Relaxed structures from a DFT study of Ru(tmm)(CO)3 adsorbed on Ru(0001)

They can include metastable forms and reference structures, such as a clean host or a free molecule. Learned potentials proposed many of the starting structures, and made any amorphous part.

A slab (C7H6O3Ru101), relaxed in rev-vdW-DF2 with the first 50 atoms held:
117
Lattice="13.5531 0 0 -6.7765 11.7373 0 0 0 25" pbc="T T F"
Ru 0 1.565 6
Ru 2.711 1.565 6
Ru 5.421 1.565 6
Ru 8.132 1.565 6
Ru 10.842 1.565 6
Ru -1.355 3.912 6
Ru 1.355 3.912 6
Ru 4.066 3.912 6
Ru 6.777 3.912 6
Ru 9.487 3.912 6
Ru -2.711 6.26 6
Ru 0 6.26 6
Ru 2.711 6.26 6
Ru 5.421 6.26 6
Ru 8.132 6.26 6
Ru -4.066 8.607 6
Ru -1.355 8.607 6
Ru 1.355 8.607 6
Ru 4.066 8.607 6
Ru 6.776 8.607 6
Ru -5.421 10.955 6
Ru -2.711 10.955 6
Ru 0 10.955 6
Ru 2.711 10.955 6
Ru 5.421 10.955 6
Ru 1.355 0.782 8.138
Ru 4.066 0.782 8.138
Ru 6.777 0.782 8.138
Ru 9.487 0.782 8.138
Ru 12.198 0.782 8.138
Ru 0 3.13 8.138
Ru 2.711 3.13 8.138
Ru 5.421 3.13 8.138
Ru 8.132 3.13 8.138
Ru 10.843 3.13 8.138
Ru -1.355 5.477 8.138
Ru 1.355 5.477 8.138
Ru 4.066 5.477 8.138
Ru 6.777 5.477 8.138
Ru 9.487 5.477 8.138
Ru -2.711 7.825 8.138
Ru 0 7.825 8.138
Ru 2.711 7.825 8.138
Ru 5.421 7.825 8.138
Ru 8.132 7.825 8.138
Ru -4.066 10.172 8.138
Ru -1.355 10.172 8.138
Ru 1.355 10.172 8.138
Ru 4.066 10.172 8.138
Ru 6.777 10.172 8.138
Ru 2.709 1.573 10.205
Ru -0.006 1.571 10.263
Ru 5.424 1.569 10.262
Ru 8.135 1.563 10.278
Ru 10.836 1.564 10.277
Ru -1.358 3.919 10.271
Ru 1.366 3.898 10.283
Ru 4.054 3.896 10.283
Ru 6.777 3.918 10.272
Ru 9.486 3.916 10.27
Ru -2.711 6.261 10.28
Ru -0.004 6.263 10.286
Ru 2.71 6.267 10.27
Ru 5.423 6.263 10.286
Ru 8.133 6.26 10.281
Ru -4.067 8.614 10.277
Ru -1.348 8.608 10.294
Ru 1.355 8.604 10.275
Ru 4.064 8.603 10.275
Ru 6.767 8.607 10.294
Ru -5.42 10.964 10.279
Ru -2.71 10.964 10.279
Ru 0.001 10.952 10.272
Ru 2.71 10.953 10.279
Ru 5.419 10.951 10.272
Ru 6.815 0.802 12.323
Ru 9.487 0.785 12.34
Ru 12.159 0.805 12.321
Ru -0.063 3.135 12.332
Ru 5.484 3.131 12.332
Ru 8.13 3.134 12.338
Ru 10.845 3.133 12.338
Ru -1.365 5.476 12.342
Ru 6.787 5.476 12.341
Ru 9.488 5.478 12.341
Ru -2.717 7.812 12.338
Ru 0.007 7.819 12.343
Ru 5.411 7.821 12.342
Ru 8.137 7.811 12.338
Ru 2.71 7.858 12.342
Ru -4.063 10.127 12.335
Ru 1.374 10.166 12.338
Ru 4.05 10.167 12.338
Ru 1.305 0.807 12.387
Ru 4.117 0.801 12.39
Ru 1.343 5.465 12.359
Ru 4.08 5.464 12.359
Ru -1.338 10.147 12.378
Ru 6.765 10.148 12.379
Ru 2.71 3.154 12.457
C 2.711 4.546 14.118
C 1.081 0.004 14.174
C 4.346 0.013 14.182
H 1.802 5.211 14.322
H 3.619 5.211 14.327
Ru 2.708 1.266 14.642
O -1.719 10.911 14.689
O 7.149 10.893 14.672
C 2.708 3.46 15.136
H 0.547 3.128 15.181
H 4.868 3.123 15.199
C 1.505 2.852 15.636
C 3.905 2.851 15.647
C 2.703 0.274 16.272
H 1.453 2.622 16.703
H 3.946 2.624 16.714
O -4.079 11.392 17.241

A slab (C7H6O3Ru101), relaxed in rev-vdW-DF2 with the first 50 atoms held:
117
Lattice="13.5531 0 0 -6.7765 11.7373 0 0 0 25" pbc="T T F"
Ru 0 1.565 6
Ru 2.711 1.565 6
Ru 5.421 1.565 6
Ru 8.132 1.565 6
Ru 10.842 1.565 6
Ru -1.355 3.912 6
Ru 1.355 3.912 6
Ru 4.066 3.912 6
Ru 6.777 3.912 6
Ru 9.487 3.912 6
Ru -2.711 6.26 6
Ru 0 6.26 6
Ru 2.711 6.26 6
Ru 5.421 6.26 6
Ru 8.132 6.26 6
Ru -4.066 8.607 6
Ru -1.355 8.607 6
Ru 1.355 8.607 6
Ru 4.066 8.607 6
Ru 6.776 8.607 6
Ru -5.421 10.955 6
Ru -2.711 10.955 6
Ru 0 10.955 6
Ru 2.711 10.955 6
Ru 5.421 10.955 6
Ru 1.355 0.782 8.138
Ru 4.066 0.782 8.138
Ru 6.777 0.782 8.138
Ru 9.487 0.782 8.138
Ru 12.198 0.782 8.138
Ru 0 3.13 8.138
Ru 2.711 3.13 8.138
Ru 5.421 3.13 8.138
Ru 8.132 3.13 8.138
Ru 10.843 3.13 8.138
Ru -1.355 5.477 8.138
Ru 1.355 5.477 8.138
Ru 4.066 5.477 8.138
Ru 6.777 5.477 8.138
Ru 9.487 5.477 8.138
Ru -2.711 7.825 8.138
Ru 0 7.825 8.138
Ru 2.711 7.825 8.138
Ru 5.421 7.825 8.138
Ru 8.132 7.825 8.138
Ru -4.066 10.172 8.138
Ru -1.355 10.172 8.138
Ru 1.355 10.172 8.138
Ru 4.066 10.172 8.138
Ru 6.777 10.172 8.138
Ru 10.836 1.573 10.215
Ru -0.001 1.569 10.268
Ru 2.714 1.562 10.279
Ru 5.417 1.562 10.283
Ru 8.136 1.566 10.28
Ru -1.365 3.897 10.279
Ru 1.357 3.919 10.273
Ru 4.068 3.914 10.271
Ru 6.776 3.916 10.275
Ru 9.494 3.896 10.284
Ru -2.711 6.271 10.266
Ru 0.008 6.264 10.276
Ru 2.711 6.256 10.277
Ru 5.419 6.262 10.282
Ru 8.127 6.266 10.286
Ru -4.066 8.605 10.275
Ru -1.359 8.603 10.275
Ru 1.347 8.607 10.284
Ru 4.067 8.611 10.279
Ru 6.782 8.611 10.295
Ru -5.423 10.952 10.274
Ru -2.714 10.954 10.276
Ru -0.001 10.957 10.264
Ru 2.712 10.964 10.281
Ru 5.419 10.96 10.27
Ru 1.392 0.802 12.324
Ru 4.059 0.782 12.34
Ru 6.739 0.792 12.335
Ru 0.065 3.13 12.333
Ru 2.708 3.133 12.339
Ru 5.424 3.132 12.338
Ru 8.073 3.142 12.337
Ru 1.367 5.477 12.339
Ru 4.066 5.477 12.341
Ru 6.77 5.477 12.341
Ru 0.003 7.834 12.338
Ru 2.713 7.825 12.338
Ru 5.414 7.812 12.339
Ru 8.135 7.825 12.343
Ru -2.713 7.865 12.338
Ru 1.34 10.133 12.332
Ru 4.041 10.128 12.334
Ru -4.051 10.168 12.339
Ru -1.362 10.166 12.338
Ru 12.229 0.808 12.384
Ru 10.851 3.192 12.445
Ru -1.339 5.469 12.352
Ru 9.472 5.474 12.358
Ru 6.785 10.156 12.377
Ru 9.432 0.759 12.457
C -2.645 4.608 14.098
C 12.448 0.044 14.181
H -1.746 5.312 14.271
H 9.994 5.263 14.314
C 8.929 0.623 14.359
Ru 10.929 1.437 14.646
O 6.343 10.907 14.684
O 8.075 0.346 15.133
H -0.422 3.249 15.105
C 10.974 3.585 15.18
H 8.82 3.309 15.353
C -1.354 2.974 15.613
C 9.796 3.013 15.75
C 10.912 0.416 16.249
H -1.241 2.728 16.67
H 9.802 2.744 16.807
O 4.13 11.533 17.22

A slab (C7H6O3Ru101), relaxed in rev-vdW-DF2 with the first 50 atoms held:
117
Lattice="13.5531 0 0 -6.7765 11.7373 0 0 0 25" pbc="T T F"
Ru 0 1.565 6
Ru 2.711 1.565 6
Ru 5.421 1.565 6
Ru 8.132 1.565 6
Ru 10.842 1.565 6
Ru -1.355 3.912 6
Ru 1.355 3.912 6
Ru 4.066 3.912 6
Ru 6.777 3.912 6
Ru 9.487 3.912 6
Ru -2.711 6.26 6
Ru 0 6.26 6
Ru 2.711 6.26 6
Ru 5.421 6.26 6
Ru 8.132 6.26 6
Ru -4.066 8.607 6
Ru -1.355 8.607 6
Ru 1.355 8.607 6
Ru 4.066 8.607 6
Ru 6.776 8.607 6
Ru -5.421 10.955 6
Ru -2.711 10.955 6
Ru 0 10.955 6
Ru 2.711 10.955 6
Ru 5.421 10.955 6
Ru 1.355 0.782 8.138
Ru 4.066 0.782 8.138
Ru 6.777 0.782 8.138
Ru 9.487 0.782 8.138
Ru 12.198 0.782 8.138
Ru 0 3.13 8.138
Ru 2.711 3.13 8.138
Ru 5.421 3.13 8.138
Ru 8.132 3.13 8.138
Ru 10.843 3.13 8.138
Ru -1.355 5.477 8.138
Ru 1.355 5.477 8.138
Ru 4.066 5.477 8.138
Ru 6.777 5.477 8.138
Ru 9.487 5.477 8.138
Ru -2.711 7.825 8.138
Ru 0 7.825 8.138
Ru 2.711 7.825 8.138
Ru 5.421 7.825 8.138
Ru 8.132 7.825 8.138
Ru -4.066 10.172 8.138
Ru -1.355 10.172 8.138
Ru 1.355 10.172 8.138
Ru 4.066 10.172 8.138
Ru 6.777 10.172 8.138
Ru 10.839 1.559 10.24
Ru -0.016 1.566 10.293
Ru 2.721 1.567 10.275
Ru 5.427 1.562 10.277
Ru 8.143 1.559 10.27
Ru -1.36 3.911 10.281
Ru 1.353 3.914 10.272
Ru 4.062 3.91 10.28
Ru 6.767 3.922 10.268
Ru 9.473 3.923 10.274
Ru -2.707 6.261 10.278
Ru -0.001 6.271 10.287
Ru 2.709 6.256 10.274
Ru 5.418 6.264 10.279
Ru 8.133 6.266 10.277
Ru -4.064 8.612 10.277
Ru -1.353 8.607 10.271
Ru 1.351 8.608 10.28
Ru 4.067 8.609 10.274
Ru 6.776 8.599 10.272
Ru -5.409 10.946 10.26
Ru -2.714 10.956 10.272
Ru 0.008 10.96 10.28
Ru 2.717 10.961 10.276
Ru 5.413 10.961 10.273
Ru 4.088 0.785 12.336
Ru 6.757 0.755 12.333
Ru 0.048 3.144 12.339
Ru 2.712 3.131 12.338
Ru 5.392 3.144 12.327
Ru 1.378 5.482 12.333
Ru 4.063 5.478 12.339
Ru 6.769 5.494 12.334
Ru 9.459 5.522 12.326
Ru -2.716 7.839 12.337
Ru 2.719 7.827 12.338
Ru 5.419 7.815 12.338
Ru 8.14 7.813 12.338
Ru 0.011 7.852 12.338
Ru -4.019 10.145 12.335
Ru 4.033 10.135 12.343
Ru -1.358 10.172 12.34
Ru 1.354 10.159 12.34
Ru 6.771 10.152 12.348
Ru 12.296 0.723 12.441
Ru 1.385 0.785 12.354
Ru 8.071 3.153 12.356
Ru 10.831 3.182 12.388
Ru -1.327 5.503 12.376
Ru 9.555 0.759 12.468
C 9.034 1.838 14.037
C 6.759 11.703 14.079
C -1.975 3.732 14.154
H 1.049 0.375 14.252
H 6.875 10.568 14.268
O 8.033 2.413 14.48
O -1.487 4.751 14.609
Ru 11.048 1.825 14.679
C 12.729 0.498 15.214
H 4.399 10.704 15.195
H 0.28 2.368 15.345
C 4.758 11.612 15.69
C -0.545 1.785 15.764
C 10.268 2.424 16.303
H 4.506 11.697 16.748
H -0.749 1.963 16.82
O 9.791 2.792 17.285

A slab (C7H6O3Ru101), relaxed in rev-vdW-DF2 with the first 50 atoms held:
117
Lattice="13.5531 0 0 -6.7765 11.7373 0 0 0 25" pbc="T T F"
Ru 0 1.565 6
Ru 2.711 1.565 6
Ru 5.421 1.565 6
Ru 8.132 1.565 6
Ru 10.842 1.565 6
Ru -1.355 3.912 6
Ru 1.355 3.912 6
Ru 4.066 3.912 6
Ru 6.777 3.912 6
Ru 9.487 3.912 6
Ru -2.711 6.26 6
Ru 0 6.26 6
Ru 2.711 6.26 6
Ru 5.421 6.26 6
Ru 8.132 6.26 6
Ru -4.066 8.607 6
Ru -1.355 8.607 6
Ru 1.355 8.607 6
Ru 4.066 8.607 6
Ru 6.776 8.607 6
Ru -5.421 10.955 6
Ru -2.711 10.955 6
Ru 0 10.955 6
Ru 2.711 10.955 6
Ru 5.421 10.955 6
Ru 1.355 0.782 8.138
Ru 4.066 0.782 8.138
Ru 6.777 0.782 8.138
Ru 9.487 0.782 8.138
Ru 12.198 0.782 8.138
Ru 0 3.13 8.138
Ru 2.711 3.13 8.138
Ru 5.421 3.13 8.138
Ru 8.132 3.13 8.138
Ru 10.843 3.13 8.138
Ru -1.355 5.477 8.138
Ru 1.355 5.477 8.138
Ru 4.066 5.477 8.138
Ru 6.777 5.477 8.138
Ru 9.487 5.477 8.138
Ru -2.711 7.825 8.138
Ru 0 7.825 8.138
Ru 2.711 7.825 8.138
Ru 5.421 7.825 8.138
Ru 8.132 7.825 8.138
Ru -4.066 10.172 8.138
Ru -1.355 10.172 8.138
Ru 1.355 10.172 8.138
Ru 4.066 10.172 8.138
Ru 6.777 10.172 8.138
Ru 10.847 1.568 10.236
Ru -0.014 1.567 10.281
Ru 2.712 1.56 10.283
Ru 5.414 1.561 10.285
Ru 8.13 1.567 10.272
Ru -1.351 3.898 10.265
Ru 1.353 3.915 10.277
Ru 4.071 3.914 10.275
Ru 6.775 3.916 10.276
Ru 9.495 3.897 10.293
Ru -2.709 6.276 10.261
Ru 0.009 6.267 10.276
Ru 2.712 6.256 10.277
Ru 5.42 6.258 10.278
Ru 8.121 6.27 10.276
Ru -4.064 8.604 10.273
Ru -1.357 8.608 10.28
Ru 1.35 8.604 10.279
Ru 4.068 8.606 10.279
Ru 6.78 8.612 10.284
Ru 2.717 10.942 10.253
Ru -5.429 10.959 10.265
Ru -2.71 10.957 10.27
Ru -0.005 10.958 10.273
Ru 5.42 10.966 10.275
Ru 1.395 0.794 12.341
Ru 4.045 0.778 12.335
Ru 0.054 3.131 12.342
Ru 2.707 3.137 12.338
Ru 5.408 3.145 12.335
Ru 8.102 3.16 12.34
Ru -1.33 5.478 12.347
Ru 1.363 5.476 12.337
Ru 4.073 5.476 12.342
Ru 6.771 5.477 12.339
Ru 0.009 7.837 12.34
Ru 2.716 7.826 12.338
Ru 5.414 7.823 12.341
Ru 8.124 7.846 12.338
Ru -2.711 7.874 12.334
Ru 1.357 10.13 12.32
Ru 4.061 10.134 12.338
Ru 6.79 10.138 12.344
Ru -4.06 10.168 12.337
Ru -1.365 10.159 12.336
Ru 9.473 0.725 12.357
Ru 6.756 0.787 12.376
Ru 10.841 3.244 12.42
Ru 9.474 5.493 12.354
Ru 12.214 0.775 12.542
C 10.84 4.668 14.098
C 12.981 0.353 14.214
C 8.578 1.075 14.156
H -1.783 5.32 14.284
H 9.961 5.4 14.259
O 7.439 0.904 14.565
Ru 10.413 1.673 14.598
O 13.48 0.094 15.242
H -0.695 3.146 15.24
C 10.757 3.712 15.248
H 8.58 3.723 15.373
C -1.667 2.99 15.717
C 9.496 3.284 15.78
C 10.506 0.476 16.051
H 11.916 2.656 16.754
H 9.44 2.987 16.828
O 3.773 11.471 16.935
